Relaxed structures from a DFT study of an adlayer of NH2 on Hf/N-terminated HfN(100)

They can include metastable forms and reference structures, such as a clean host or a free molecule. Learned potentials proposed many of the starting structures, and made any amorphous part.

A slab (H16Hf40N48), relaxed in rev-vdW-DF2 with the first 40 atoms held:
104
Lattice="10.1277 0 0 0 10.1277 0 0 0 22.5" pbc="T T F"
N 0.01 0 6
Hf 5.074 0 6
N 3.048 1.013 6
Hf 8.112 1.013 6
Hf 1.023 2.026 6
N 6.087 2.026 6
Hf 4.061 3.038 6
N 9.125 3.038 6
N 2.035 4.051 6
Hf 7.099 4.051 6
Hf 0.01 5.064 6
N 5.074 5.064 6
Hf 3.048 6.077 6
N 8.112 6.077 6
N 1.023 7.089 6
Hf 6.087 7.089 6
N 4.061 8.102 6
Hf 9.125 8.102 6
Hf 2.035 9.115 6
N 7.099 9.115 6
Hf 0.01 0 8.265
N 5.074 0 8.265
Hf 3.048 1.013 8.265
N 8.112 1.013 8.265
N 1.023 2.026 8.265
Hf 6.087 2.026 8.265
N 4.061 3.038 8.265
Hf 9.125 3.038 8.265
Hf 2.035 4.051 8.265
N 7.099 4.051 8.265
N 0.01 5.064 8.265
Hf 5.074 5.064 8.265
N 3.048 6.077 8.265
Hf 8.112 6.077 8.265
Hf 1.023 7.089 8.265
N 6.087 7.089 8.265
Hf 4.061 8.102 8.265
N 9.125 8.102 8.265
N 2.035 9.115 8.265
Hf 7.099 9.115 8.265
Hf 5.062 -0.001 10.503
Hf 8.124 1.014 10.503
Hf 1 2.002 10.506
Hf 4.061 3.038 10.505
Hf 7.122 4.074 10.505
Hf 10.126 5.063 10.503
Hf 3.06 6.078 10.502
Hf 6.063 7.066 10.506
Hf 9.125 8.102 10.505
Hf 2.059 9.138 10.505
N 3.052 1.027 10.59
N 6.096 2.039 10.643
N 2.026 4.038 10.645
N 5.07 5.049 10.59
N 8.115 6.091 10.59
N 1.032 7.103 10.643
N 7.09 9.101 10.645
N 0.007 10.113 10.59
N 9.125 3.038 10.675
N 4.061 8.102 10.675
N 5.072 0.079 12.681
N 8.114 0.935 12.678
N 1.001 1.954 12.683
N 7.12 4.121 12.68
N 0.008 5.143 12.681
N 3.05 5.999 12.678
N 6.065 7.017 12.683
N 2.056 9.185 12.681
N 4.063 3.038 12.799
N 9.127 8.101 12.8
Hf 6.164 2.046 12.867
Hf 1.959 4.031 12.87
Hf 1.1 7.11 12.867
Hf 7.024 9.095 12.869
Hf 3.064 1.026 12.955
Hf 5.058 5.05 12.954
Hf 8.127 6.09 12.956
Hf 10.122 10.114 12.955
Hf 9.124 3.039 13.088
Hf 4.061 8.103 13.087
N 7.509 2.465 14.674
N 0.612 3.606 14.675
N 2.445 7.53 14.674
N 5.678 8.67 14.675
N 3.11 1.055 15.047
N 4.99 5.002 15.048
N 8.169 6.116 15.047
N 10.059 10.067 15.049
H 7.827 1.68 15.255
H 0.931 2.847 15.287
H 7.203 3.225 15.291
H 0.293 4.385 15.262
H 2.762 6.746 15.257
H 5.999 7.91 15.286
H 2.137 8.291 15.289
H 5.359 9.449 15.262
H 3.705 1.644 15.633
H 4.432 4.351 15.605
H 8.767 6.699 15.636
H 9.5 9.418 15.607
H 2.591 0.42 15.657
H 0.346 0.625 15.683
H 7.643 5.484 15.654
H 5.402 5.688 15.684

A slab (H16Hf40N48), relaxed in rev-vdW-DF2 with the first 40 atoms held:
104
Lattice="10.1277 0 0 0 10.1277 0 0 0 22.5" pbc="T T F"
N 0.01 0 6
Hf 5.074 0 6
N 3.048 1.013 6
Hf 8.112 1.013 6
Hf 1.023 2.026 6
N 6.087 2.026 6
Hf 4.061 3.038 6
N 9.125 3.038 6
N 2.035 4.051 6
Hf 7.099 4.051 6
Hf 0.01 5.064 6
N 5.074 5.064 6
Hf 3.048 6.077 6
N 8.112 6.077 6
N 1.023 7.089 6
Hf 6.087 7.089 6
N 4.061 8.102 6
Hf 9.125 8.102 6
Hf 2.035 9.115 6
N 7.099 9.115 6
Hf 0.01 0 8.265
N 5.074 0 8.265
Hf 3.048 1.013 8.265
N 8.112 1.013 8.265
N 1.023 2.026 8.265
Hf 6.087 2.026 8.265
N 4.061 3.038 8.265
Hf 9.125 3.038 8.265
Hf 2.035 4.051 8.265
N 7.099 4.051 8.265
N 0.01 5.064 8.265
Hf 5.074 5.064 8.265
N 3.048 6.077 8.265
Hf 8.112 6.077 8.265
Hf 1.023 7.089 8.265
N 6.087 7.089 8.265
Hf 4.061 8.102 8.265
N 9.125 8.102 8.265
N 2.035 9.115 8.265
Hf 7.099 9.115 8.265
Hf 5.062 0.037 10.486
Hf 8.117 0.979 10.5
Hf 1.019 2.03 10.498
Hf 4.056 3.08 10.49
Hf 7.103 4.039 10.495
Hf 0.026 5.069 10.531
Hf 3.036 6.088 10.524
Hf 6.101 7.055 10.485
Hf 9.138 8.085 10.531
Hf 2.015 9.117 10.527
N 3.041 1.035 10.614
N 6.091 2.031 10.581
N 9.112 3.019 10.631
N 5.077 5.066 10.579
N 8.121 6.058 10.594
N 4.076 8.12 10.643
N 7.076 9.098 10.633
N 2.043 4.068 10.665
N 1.022 7.092 10.7
N 0.011 10.117 10.675
N 1.015 2.036 12.638
N 4.108 3.093 12.646
N 6.119 6.99 12.64
N 5.018 0.124 12.687
N 8.04 0.926 12.674
N 10.102 5.002 12.722
N 3.109 6.146 12.727
N 9.05 8.082 12.733
Hf 3.024 1.101 12.842
N 7.113 4.015 12.766
Hf 4.126 8.155 12.844
Hf 7.032 9.077 12.839
N 2.119 9.165 12.77
Hf 6.078 2.026 12.941
Hf 9.144 2.966 12.855
Hf 5.08 5.073 12.94
Hf 8.113 6.037 12.977
Hf 2.047 4.052 13.105
Hf 1.059 7.096 13.101
Hf 10.092 10.119 13.083
N 5.574 8.571 14.602
N 9.494 1.601 14.678
N 2.655 2.413 14.68
N 1.501 5.539 14.746
N 0.491 8.625 14.746
N 6.13 2.043 15.044
N 4.929 5.078 15.027
N 8.105 6.037 15.059
H 5.914 7.767 15.143
H 8.616 1.363 15.156
H 3.508 2.7 15.176
H 0.674 5.283 15.297
H 9.821 8.351 15.331
H 5.364 9.334 15.253
H 0.044 1.851 15.405
H 1.961 2.169 15.393
H 2.265 5.73 15.402
H 1.249 8.897 15.383
H 7.271 5.668 15.529
H 6.699 2.704 15.579
H 5.131 4.239 15.576
H 4.578 5.807 15.65
H 5.734 1.373 15.704
H 8.766 6.366 15.763

A slab (H16Hf40N48), relaxed in rev-vdW-DF2 with the first 40 atoms held:
104
Lattice="10.1277 0 0 0 10.1277 0 0 0 22.5" pbc="T T F"
N 0.01 0 6
Hf 5.074 0 6
N 3.048 1.013 6
Hf 8.112 1.013 6
Hf 1.023 2.026 6
N 6.087 2.026 6
Hf 4.061 3.038 6
N 9.125 3.038 6
N 2.035 4.051 6
Hf 7.099 4.051 6
Hf 0.01 5.064 6
N 5.074 5.064 6
Hf 3.048 6.077 6
N 8.112 6.077 6
N 1.023 7.089 6
Hf 6.087 7.089 6
N 4.061 8.102 6
Hf 9.125 8.102 6
Hf 2.035 9.115 6
N 7.099 9.115 6
Hf 0.01 0 8.265
N 5.074 0 8.265
Hf 3.048 1.013 8.265
N 8.112 1.013 8.265
N 1.023 2.026 8.265
Hf 6.087 2.026 8.265
N 4.061 3.038 8.265
Hf 9.125 3.038 8.265
Hf 2.035 4.051 8.265
N 7.099 4.051 8.265
N 0.01 5.064 8.265
Hf 5.074 5.064 8.265
N 3.048 6.077 8.265
Hf 8.112 6.077 8.265
Hf 1.023 7.089 8.265
N 6.087 7.089 8.265
Hf 4.061 8.102 8.265
N 9.125 8.102 8.265
N 2.035 9.115 8.265
Hf 7.099 9.115 8.265
Hf 5.067 0.04 10.489
Hf 8.112 1.009 10.503
Hf 1.004 2.041 10.508
Hf 4.063 3.072 10.499
Hf 7.111 4.04 10.502
Hf 0.019 5.06 10.53
Hf 3.038 6.079 10.523
Hf 6.092 7.059 10.484
Hf 9.129 8.065 10.507
Hf 2.044 9.104 10.512
N 3.033 1.038 10.627
N 6.097 2.032 10.589
N 9.113 3.029 10.601
N 5.076 5.068 10.579
N 8.116 6.058 10.583
N 4.082 8.115 10.636
N 7.083 9.112 10.647
N 0.013 10.105 10.644
N 2.04 4.056 10.683
N 1.022 7.09 10.692
N 6.115 6.998 12.635
N 5.014 0.123 12.67
N 0.94 1.983 12.7
N 4.116 3.084 12.66
N 7.101 4.042 12.741
N 10.108 5.04 12.699
N 3.109 6.138 12.727
N 9.045 8.055 12.698
N 2.144 9.148 12.742
N 8.121 0.954 12.786
Hf 4.135 8.165 12.849
Hf 3.023 1.098 12.854
Hf 5.081 5.07 12.949
Hf 7.043 9.087 12.853
Hf 0 10.047 12.859
Hf 6.079 2.024 12.973
Hf 9.131 3 12.975
Hf 8.107 6.064 12.963
Hf 2.03 4.066 13.11
Hf 1.059 7.088 13.087
N 5.573 8.591 14.594
N 2.593 2.42 14.669
N 1.505 5.575 14.745
N 0.459 8.736 14.685
N 4.963 5.044 15.03
N 8.094 6.127 15.049
N 6.053 1.941 15.052
N 9.208 3.032 15.051
H 3.376 2.754 15.244
H 5.912 7.8 15.153
H 5.417 9.394 15.214
H 1.797 2.234 15.288
H 0.698 5.264 15.298
H 9.796 8.459 15.277
H 1.23 9.002 15.309
H 2.276 5.764 15.394
H 6.92 2.177 15.546
H 8.882 3.877 15.534
H 5.301 4.206 15.518
H 7.26 5.764 15.525
H 5.366 1.593 15.721
H 9.47 2.324 15.737
H 4.602 5.715 15.709
H 8.718 6.546 15.739

A slab (H20Hf40N50), relaxed in rev-vdW-DF2 with the first 40 atoms held:
110
Lattice="10.1277 0 0 0 10.1277 0 0 0 22.5" pbc="T T F"
N 0.01 0 6
Hf 5.074 0 6
N 3.048 1.013 6
Hf 8.112 1.013 6
Hf 1.023 2.026 6
N 6.087 2.026 6
Hf 4.061 3.038 6
N 9.125 3.038 6
N 2.035 4.051 6
Hf 7.099 4.051 6
Hf 0.01 5.064 6
N 5.074 5.064 6
Hf 3.048 6.077 6
N 8.112 6.077 6
N 1.023 7.089 6
Hf 6.087 7.089 6
N 4.061 8.102 6
Hf 9.125 8.102 6
Hf 2.035 9.115 6
N 7.099 9.115 6
Hf 0.01 0 8.265
N 5.074 0 8.265
Hf 3.048 1.013 8.265
N 8.112 1.013 8.265
N 1.023 2.026 8.265
Hf 6.087 2.026 8.265
N 4.061 3.038 8.265
Hf 9.125 3.038 8.265
Hf 2.035 4.051 8.265
N 7.099 4.051 8.265
N 0.01 5.064 8.265
Hf 5.074 5.064 8.265
N 3.048 6.077 8.265
Hf 8.112 6.077 8.265
Hf 1.023 7.089 8.265
N 6.087 7.089 8.265
Hf 4.061 8.102 8.265
N 9.125 8.102 8.265
N 2.035 9.115 8.265
Hf 7.099 9.115 8.265
Hf 8.103 0.984 10.502
Hf 1.023 1.983 10.516
Hf 4.052 3.049 10.5
Hf 7.105 4.046 10.487
Hf 0.055 5.092 10.512
Hf 3.043 6.101 10.529
Hf 6.085 7.094 10.511
Hf 5.051 10.122 10.512
N 0 0.002 10.601
N 3.044 1.014 10.591
N 6.076 2.036 10.588
N 9.13 3.034 10.612
N 2.042 4.048 10.586
N 5.089 5.059 10.602
N 8.133 6.075 10.642
N 1.023 7.092 10.605
Hf 9.152 8.134 10.551
Hf 2.012 9.094 10.559
N 7.082 9.11 10.637
N 4.067 8.1 10.653
N 8.028 1.048 12.645
N 5.027 0.053 12.683
N 1.052 2.003 12.673
N 4.045 3.052 12.73
N 0.058 5.015 12.711
N 3.066 6.048 12.677
N 6.128 7.036 12.71
N 9.096 8.14 12.697
N 2.076 9.112 12.717
Hf 9.126 3.027 12.835
N 7.157 4.046 12.766
Hf 6.071 2.04 12.939
Hf 2.046 4.08 12.945
Hf 8.181 6.078 12.874
Hf 3.018 1.01 12.952
Hf 5.125 5.053 12.957
Hf 6.979 9.084 13.043
Hf 4.024 8.052 13.105
Hf 9.891 0.089 13.368
Hf 0.999 7.25 13.425
N 9.63 2.012 14.744
N 5.475 8.618 14.712
N 9.371 6.375 14.784
N 2.75 7.291 14.84
N 8.162 9.694 14.772
N 0.652 8.969 14.913
N 3.042 0.964 15.043
N 6.132 2.015 15.035
N 2.046 4.056 15.039
N 5.185 5.126 15.044
H 0.409 2.308 15.125
H 3.116 6.361 15.073
H 7.616 0.348 15.164
H 9.625 5.497 15.249
H 1.544 9.417 15.158
H 5.31 9.472 15.255
H 5.766 7.888 15.369
H 2.666 1.785 15.532
H 5.26 1.795 15.528
H 8.989 1.853 15.525
H 2.961 4.176 15.489
H 5.446 4.252 15.513
H 9.025 7.001 15.519
H 8.294 9.015 15.525
H 3.41 0.305 15.729
H 6.769 2.499 15.67
H 1.327 4.342 15.705
H 5.187 5.881 15.728
H 2.681 7.824 15.711
H 0.151 8.788 15.783

A slab (H20Hf40N50), relaxed in rev-vdW-DF2 with the first 40 atoms held:
110
Lattice="10.1277 0 0 0 10.1277 0 0 0 22.5" pbc="T T F"
N 0.01 0 6
Hf 5.074 0 6
N 3.048 1.013 6
Hf 8.112 1.013 6
Hf 1.023 2.026 6
N 6.087 2.026 6
Hf 4.061 3.038 6
N 9.125 3.038 6
N 2.035 4.051 6
Hf 7.099 4.051 6
Hf 0.01 5.064 6
N 5.074 5.064 6
Hf 3.048 6.077 6
N 8.112 6.077 6
N 1.023 7.089 6
Hf 6.087 7.089 6
N 4.061 8.102 6
Hf 9.125 8.102 6
Hf 2.035 9.115 6
N 7.099 9.115 6
Hf 0.01 0 8.265
N 5.074 0 8.265
Hf 3.048 1.013 8.265
N 8.112 1.013 8.265
N 1.023 2.026 8.265
Hf 6.087 2.026 8.265
N 4.061 3.038 8.265
Hf 9.125 3.038 8.265
Hf 2.035 4.051 8.265
N 7.099 4.051 8.265
N 0.01 5.064 8.265
Hf 5.074 5.064 8.265
N 3.048 6.077 8.265
Hf 8.112 6.077 8.265
Hf 1.023 7.089 8.265
N 6.087 7.089 8.265
Hf 4.061 8.102 8.265
N 9.125 8.102 8.265
N 2.035 9.115 8.265
Hf 7.099 9.115 8.265
Hf 8.101 1.006 10.511
Hf 1.006 2.019 10.509
Hf 4.061 3.038 10.495
Hf 7.116 4.058 10.509
Hf 0.021 5.07 10.511
Hf 3.06 6.097 10.515
Hf 6.119 7.076 10.536
Hf 9.125 8.102 10.544
Hf 2.004 9.128 10.536
Hf 5.062 10.107 10.515
N 10.115 0.012 10.644
N 3.042 1.016 10.589
N 6.074 2.022 10.583
N 9.125 3.038 10.642
N 2.048 4.054 10.583
N 5.08 5.06 10.589
N 8.135 6.065 10.644
N 1.034 7.094 10.653
N 4.061 8.102 10.679
N 7.089 9.11 10.653
N 5.041 0.031 12.678
N 8.042 1.048 12.676
N 1.058 2.051 12.652
N 4.061 3.038 12.728
N 7.064 4.026 12.651
N 0.08 5.027 12.676
N 3.081 6.045 12.678
N 6.177 7.013 12.739
N 9.126 8.101 12.667
N 1.945 9.191 12.739
Hf 3.001 1.006 12.946
Hf 6.06 2.021 12.93
Hf 2.062 4.055 12.931
Hf 5.121 5.071 12.946
Hf 9.125 3.038 13.059
Hf 1.083 7.149 13.057
Hf 4.062 8.103 13.11
Hf 7.041 9.055 13.057
Hf 9.955 0.079 13.159
Hf 8.295 5.997 13.159
N 9.86 1.689 14.74
N 8.386 4.388 14.74
N 2.589 7.587 14.724
N 5.537 8.619 14.724
N 9.811 6.711 14.76
N 8.45 9.482 14.76
N 3.045 0.942 15.031
N 6.104 2.031 15.026
H 0.601 2.154 15.027
H 7.515 3.921 15.022
N 2.02 4.043 15.026
N 5.077 5.135 15.031
H 2.907 6.784 15.279
H 9.764 7.56 15.328
H 8.504 8.619 15.306
H 5.219 9.422 15.278
H 8.109 0.067 15.411
H 0.026 5.982 15.392
H 5.715 7.84 15.367
H 2.41 8.367 15.366
H 3.908 1.237 15.502
H 5.682 2.839 15.499
H 2.439 3.231 15.496
H 4.216 4.836 15.503
H 9.263 1.612 15.568
H 8.978 4.463 15.572
H 2.361 0.635 15.724
H 6.484 1.395 15.727
H 1.659 4.685 15.732
H 5.763 5.438 15.724

A slab (H20Hf40N50), relaxed in rev-vdW-DF2 with the first 40 atoms held:
110
Lattice="10.1277 0 0 0 10.1277 0 0 0 22.5" pbc="T T F"
N 0.01 0 6
Hf 5.074 0 6
N 3.048 1.013 6
Hf 8.112 1.013 6
Hf 1.023 2.026 6
N 6.087 2.026 6
Hf 4.061 3.038 6
N 9.125 3.038 6
N 2.035 4.051 6
Hf 7.099 4.051 6
Hf 0.01 5.064 6
N 5.074 5.064 6
Hf 3.048 6.077 6
N 8.112 6.077 6
N 1.023 7.089 6
Hf 6.087 7.089 6
N 4.061 8.102 6
Hf 9.125 8.102 6
Hf 2.035 9.115 6
N 7.099 9.115 6
Hf 0.01 0 8.265
N 5.074 0 8.265
Hf 3.048 1.013 8.265
N 8.112 1.013 8.265
N 1.023 2.026 8.265
Hf 6.087 2.026 8.265
N 4.061 3.038 8.265
Hf 9.125 3.038 8.265
Hf 2.035 4.051 8.265
N 7.099 4.051 8.265
N 0.01 5.064 8.265
Hf 5.074 5.064 8.265
N 3.048 6.077 8.265
Hf 8.112 6.077 8.265
Hf 1.023 7.089 8.265
N 6.087 7.089 8.265
Hf 4.061 8.102 8.265
N 9.125 8.102 8.265
N 2.035 9.115 8.265
Hf 7.099 9.115 8.265
Hf 8.126 1.005 10.533
Hf 0.991 2.003 10.541
Hf 4.043 3.036 10.494
Hf 7.108 4.016 10.491
Hf 0.05 5.078 10.523
Hf 3.048 6.099 10.502
Hf 6.088 7.084 10.498
Hf 2.016 9.123 10.535
Hf 5.068 10.121 10.508
N 3.041 1.019 10.593
N 6.072 2.019 10.581
N 2.041 4.048 10.585
N 5.081 5.053 10.58
N 8.125 6.058 10.633
N 1.032 7.107 10.643
N 4.072 8.099 10.643
Hf 9.144 8.127 10.554
N 0.001 10.124 10.617
N 9.131 3.053 10.655
N 7.092 9.11 10.652
N 3.089 6.035 12.636
N 5.038 0.037 12.68
N 8.069 1.085 12.683
N 1.025 2.037 12.696
N 4.04 3.039 12.731
N 7.057 3.989 12.653
N 0.111 5.117 12.717
N 6.124 7.014 12.708
N 9.068 8.043 12.744
N 2.081 9.147 12.701
Hf 8.156 6.038 12.848
Hf 6.063 2.024 12.93
Hf 2.047 4.088 12.938
Hf 5.096 5.039 12.926
Hf 3.003 1.004 12.952
Hf 7.002 9.052 13.049
Hf 9.107 3.106 13.087
Hf 4.087 8.069 13.062
Hf 1.144 7.243 13.176
Hf 9.902 0.082 13.426
N 8.51 4.763 14.676
N 2.802 7.291 14.733
N 5.5 8.604 14.709
N 9.763 1.848 14.838
N 0.48 8.618 14.846
N 8.139 9.734 14.784
N 2.984 0.938 15.041
N 6.102 1.99 15.032
N 2.016 4.079 15.037
N 5.15 5.061 15.021
H 3.152 6.358 14.979
H 7.571 0.407 15.102
H 0.545 2.218 15.142
H 7.646 4.579 15.2
H 9.252 4.986 15.346
H 5.309 9.453 15.252
H 5.76 7.865 15.37
H 1.235 8.951 15.449
H 5.234 1.707 15.502
H 2.918 4.206 15.511
H 5.284 4.153 15.479
H 9.876 8.261 15.463
H 2.699 1.78 15.553
H 2.716 7.818 15.606
H 8.22 9.097 15.581
H 3.138 0.179 15.705
H 9.173 1.737 15.667
H 6.735 2.414 15.712
H 1.275 4.345 15.687
H 5.208 5.801 15.721

A slab (H20Hf40N50), relaxed in rev-vdW-DF2 with the first 40 atoms held:
110
Lattice="10.1277 0 0 0 10.1277 0 0 0 22.5" pbc="T T F"
N 0.01 0 6
Hf 5.074 0 6
N 3.048 1.013 6
Hf 8.112 1.013 6
Hf 1.023 2.026 6
N 6.087 2.026 6
Hf 4.061 3.038 6
N 9.125 3.038 6
N 2.035 4.051 6
Hf 7.099 4.051 6
Hf 0.01 5.064 6
N 5.074 5.064 6
Hf 3.048 6.077 6
N 8.112 6.077 6
N 1.023 7.089 6
Hf 6.087 7.089 6
N 4.061 8.102 6
Hf 9.125 8.102 6
Hf 2.035 9.115 6
N 7.099 9.115 6
Hf 0.01 0 8.265
N 5.074 0 8.265
Hf 3.048 1.013 8.265
N 8.112 1.013 8.265
N 1.023 2.026 8.265
Hf 6.087 2.026 8.265
N 4.061 3.038 8.265
Hf 9.125 3.038 8.265
Hf 2.035 4.051 8.265
N 7.099 4.051 8.265
N 0.01 5.064 8.265
Hf 5.074 5.064 8.265
N 3.048 6.077 8.265
Hf 8.112 6.077 8.265
Hf 1.023 7.089 8.265
N 6.087 7.089 8.265
Hf 4.061 8.102 8.265
N 9.125 8.102 8.265
N 2.035 9.115 8.265
Hf 7.099 9.115 8.265
Hf 8.118 0.983 10.511
Hf 1.012 1.995 10.518
Hf 4.046 3.041 10.497
Hf 7.106 4.045 10.496
Hf 0.031 5.1 10.524
Hf 3.051 6.097 10.509
Hf 6.099 7.083 10.507
Hf 2.012 9.118 10.535
Hf 5.063 10.122 10.51
N 3.044 1.016 10.588
N 6.076 2.03 10.591
N 9.133 3.043 10.634
N 2.033 4.055 10.594
N 5.084 5.053 10.593
N 8.123 6.068 10.607
N 4.071 8.102 10.646
Hf 9.14 8.122 10.562
N 7.088 9.109 10.637
N 0.003 10.126 10.583
N 1.031 7.101 10.655
N 3.086 6.038 12.646
N 5.041 0.045 12.684
N 8.069 1.04 12.657
N 1.036 2.019 12.671
N 4.033 3.039 12.737
N 7.128 4.015 12.741
N 6.111 7.025 12.695
N 9.08 8.097 12.713
N 2.062 9.149 12.705
N 0.035 5.084 12.784
Hf 2.993 1.007 12.949
Hf 6.062 2.029 12.934
Hf 9.131 3.014 12.873
Hf 2.039 4.086 12.948
Hf 5.092 5.044 12.946
Hf 8.153 6.063 12.98
Hf 4.099 8.072 13.07
Hf 7.012 9.074 13.06
Hf 1.146 7.251 13.179
Hf 9.901 0.054 13.478
N 2.804 7.337 14.733
N 5.52 8.597 14.708
N 9.675 1.968 14.782
N 8.132 9.771 14.809
N 0.387 8.508 14.869
N 2.881 0.915 15.033
N 6.098 2.018 15.031
N 1.957 4.128 15.038
N 5.084 5.09 15.038
H 3.101 6.394 15.005
H 7.563 0.451 15.11
H 0.446 2.33 15.125
N 8.189 6.031 15.066
H 5.839 7.85 15.332
H 9.679 8.091 15.288
H 5.313 9.422 15.281
H 5.271 1.694 15.544
H 5.257 4.199 15.515
H 7.324 5.721 15.524
H 2.628 1.76 15.557
H 9.044 1.863 15.58
H 2.827 4.223 15.57
H 1.172 4.399 15.633
H 2.722 7.891 15.59
H 1.029 8.738 15.628
H 8.171 9.12 15.597
H 2.962 0.134 15.684
H 6.689 2.57 15.656
H 4.987 5.833 15.729
H 8.967 5.923 15.718

A slab (H24Hf40N52), relaxed in rev-vdW-DF2 with the first 40 atoms held:
116
Lattice="10.1277 0 0 0 10.1277 0 0 0 22.5" pbc="T T F"
N 0.01 0 6
Hf 5.074 0 6
N 3.048 1.013 6
Hf 8.112 1.013 6
Hf 1.023 2.026 6
N 6.087 2.026 6
Hf 4.061 3.038 6
N 9.125 3.038 6
N 2.035 4.051 6
Hf 7.099 4.051 6
Hf 0.01 5.064 6
N 5.074 5.064 6
Hf 3.048 6.077 6
N 8.112 6.077 6
N 1.023 7.089 6
Hf 6.087 7.089 6
N 4.061 8.102 6
Hf 9.125 8.102 6
Hf 2.035 9.115 6
N 7.099 9.115 6
Hf 0.01 0 8.265
N 5.074 0 8.265
Hf 3.048 1.013 8.265
N 8.112 1.013 8.265
N 1.023 2.026 8.265
Hf 6.087 2.026 8.265
N 4.061 3.038 8.265
Hf 9.125 3.038 8.265
Hf 2.035 4.051 8.265
N 7.099 4.051 8.265
N 0.01 5.064 8.265
Hf 5.074 5.064 8.265
N 3.048 6.077 8.265
Hf 8.112 6.077 8.265
Hf 1.023 7.089 8.265
N 6.087 7.089 8.265
Hf 4.061 8.102 8.265
N 9.125 8.102 8.265
N 2.035 9.115 8.265
Hf 7.099 9.115 8.265
Hf 8.114 0.991 10.545
Hf 0.994 2.01 10.52
Hf 4.061 3.038 10.491
Hf 7.128 4.066 10.52
Hf 0.009 5.086 10.545
Hf 3.033 6.106 10.52
Hf 6.109 7.091 10.545
Hf 2.013 9.114 10.545
Hf 5.089 10.099 10.52
N 3.051 1.016 10.581
N 6.083 2.028 10.581
N 9.125 3.038 10.623
N 2.039 4.049 10.581
N 5.072 5.061 10.581
N 8.122 6.078 10.62
N 1.022 7.099 10.62
N 4.061 8.102 10.623
Hf 9.125 8.102 10.627
N 7.101 9.105 10.62
N 0 10.127 10.62
N 5.071 0.036 12.661
N 8.059 1.093 12.694
N 1.058 2.029 12.661
N 4.061 3.039 12.699
N 7.064 4.048 12.661
N 0.063 4.984 12.694
N 3.051 6.041 12.661
N 6.007 7.036 12.694
N 9.125 8.102 12.746
N 2.115 9.168 12.694
Hf 3.031 1.024 12.917
Hf 6.075 2.008 12.917
Hf 2.047 4.069 12.917
Hf 5.092 5.053 12.917
Hf 9.125 3.038 13.095
Hf 4.061 8.102 13.095
Hf 9.943 0.088 13.346
Hf 8.307 5.988 13.347
Hf 1.111 7.285 13.347
Hf 7.011 8.92 13.346
N 9.912 1.83 14.79
N 8.338 4.247 14.79
N 2.853 7.315 14.79
N 5.27 8.89 14.79
N 10.011 6.363 14.865
N 7.385 7.216 14.865
N 0.737 8.989 14.866
N 8.239 9.841 14.865
N 3.078 1.047 15.02
H 0.753 2.067 15.021
N 6.052 2.055 15.02
N 2.07 4.022 15.02
H 7.369 4.01 15.021
N 5.045 5.03 15.02
H 3.09 6.347 15.021
H 5.033 9.858 15.02
H 7.747 0.576 15.117
H 0.375 5.5 15.117
H 6.521 6.725 15.116
H 1.601 9.48 15.116
H 5.148 1.806 15.442
H 2.83 1.952 15.44
H 5.293 4.125 15.441
H 2.975 4.269 15.442
H 9.39 1.722 15.662
H 8.859 4.355 15.662
H 9.801 6.856 15.734
H 7.878 7.425 15.734
H 2.746 7.837 15.662
H 5.378 8.368 15.662
H 0.244 8.78 15.734
H 8.449 9.347 15.733
H 3.24 0.366 15.762
H 6.734 2.217 15.761
H 1.388 3.86 15.761
H 4.882 5.711 15.762

A slab (H24Hf40N52), relaxed in rev-vdW-DF2 with the first 40 atoms held:
116
Lattice="10.1277 0 0 0 10.1277 0 0 0 22.5" pbc="T T F"
N 0.01 0 6
Hf 5.074 0 6
N 3.048 1.013 6
Hf 8.112 1.013 6
Hf 1.023 2.026 6
N 6.087 2.026 6
Hf 4.061 3.038 6
N 9.125 3.038 6
N 2.035 4.051 6
Hf 7.099 4.051 6
Hf 0.01 5.064 6
N 5.074 5.064 6
Hf 3.048 6.077 6
N 8.112 6.077 6
N 1.023 7.089 6
Hf 6.087 7.089 6
N 4.061 8.102 6
Hf 9.125 8.102 6
Hf 2.035 9.115 6
N 7.099 9.115 6
Hf 0.01 0 8.265
N 5.074 0 8.265
Hf 3.048 1.013 8.265
N 8.112 1.013 8.265
N 1.023 2.026 8.265
Hf 6.087 2.026 8.265
N 4.061 3.038 8.265
Hf 9.125 3.038 8.265
Hf 2.035 4.051 8.265
N 7.099 4.051 8.265
N 0.01 5.064 8.265
Hf 5.074 5.064 8.265
N 3.048 6.077 8.265
Hf 8.112 6.077 8.265
Hf 1.023 7.089 8.265
N 6.087 7.089 8.265
Hf 4.061 8.102 8.265
N 9.125 8.102 8.265
N 2.035 9.115 8.265
Hf 7.099 9.115 8.265
Hf 8.114 0.985 10.547
Hf 0.995 2.008 10.52
Hf 4.061 3.038 10.49
Hf 7.127 4.068 10.52
Hf 0.008 5.091 10.548
Hf 3.031 6.104 10.52
Hf 6.114 7.091 10.547
Hf 2.008 9.113 10.547
Hf 5.091 10.1 10.52
N 3.05 1.016 10.58
N 6.083 2.027 10.58
N 9.125 3.038 10.627
N 2.039 4.049 10.58
N 5.072 5.06 10.58
N 8.123 6.078 10.617
N 1.021 7.1 10.617
N 4.061 8.102 10.627
Hf 9.125 8.102 10.64
N 7.101 9.105 10.617
N 0 10.126 10.617
N 5.073 0.036 12.665
N 8.058 1.074 12.694
N 1.059 2.026 12.664
N 4.061 3.038 12.692
N 7.063 4.051 12.664
N 0.064 5.002 12.694
N 3.049 6.04 12.665
N 6.025 7.035 12.694
N 2.097 9.169 12.694
N 9.125 8.102 12.757
Hf 3.024 1.03 12.917
Hf 6.069 2.001 12.917
Hf 2.053 4.075 12.917
Hf 5.098 5.046 12.917
Hf 9.125 3.038 13.076
Hf 4.061 8.102 13.076
Hf 9.963 0.088 13.365
Hf 8.287 5.988 13.365
Hf 1.111 7.263 13.365
Hf 7.01 8.941 13.365
N 9.901 1.827 14.794
N 8.349 4.25 14.794
N 2.85 7.325 14.794
N 5.271 8.879 14.794
N 10.002 6.345 14.881
N 7.368 7.226 14.881
N 0.754 8.979 14.881
N 8.248 9.86 14.881
N 3.037 1.061 15.021
N 6.039 2.015 15.021
H 0.643 2.321 15.025
H 7.48 3.755 15.025
N 2.083 4.062 15.021
N 5.085 5.016 15.021
H 3.346 6.457 15.025
H 4.774 9.746 15.026
H 7.884 0.657 15.124
H 0.238 5.42 15.124
H 6.444 6.861 15.124
H 1.679 9.342 15.124
H 3.874 1.45 15.469
H 5.651 2.853 15.467
H 2.471 3.225 15.469
H 4.249 4.627 15.47
H 9.338 1.789 15.647
H 8.912 4.288 15.646
H 2.812 7.889 15.647
H 5.311 8.315 15.646
H 2.29 0.973 15.711
H 6.123 1.268 15.711
H 2 4.811 15.709
H 5.833 5.104 15.71
H 9.793 6.828 15.756
H 7.852 7.434 15.755
H 0.272 8.769 15.756
H 8.456 9.376 15.756
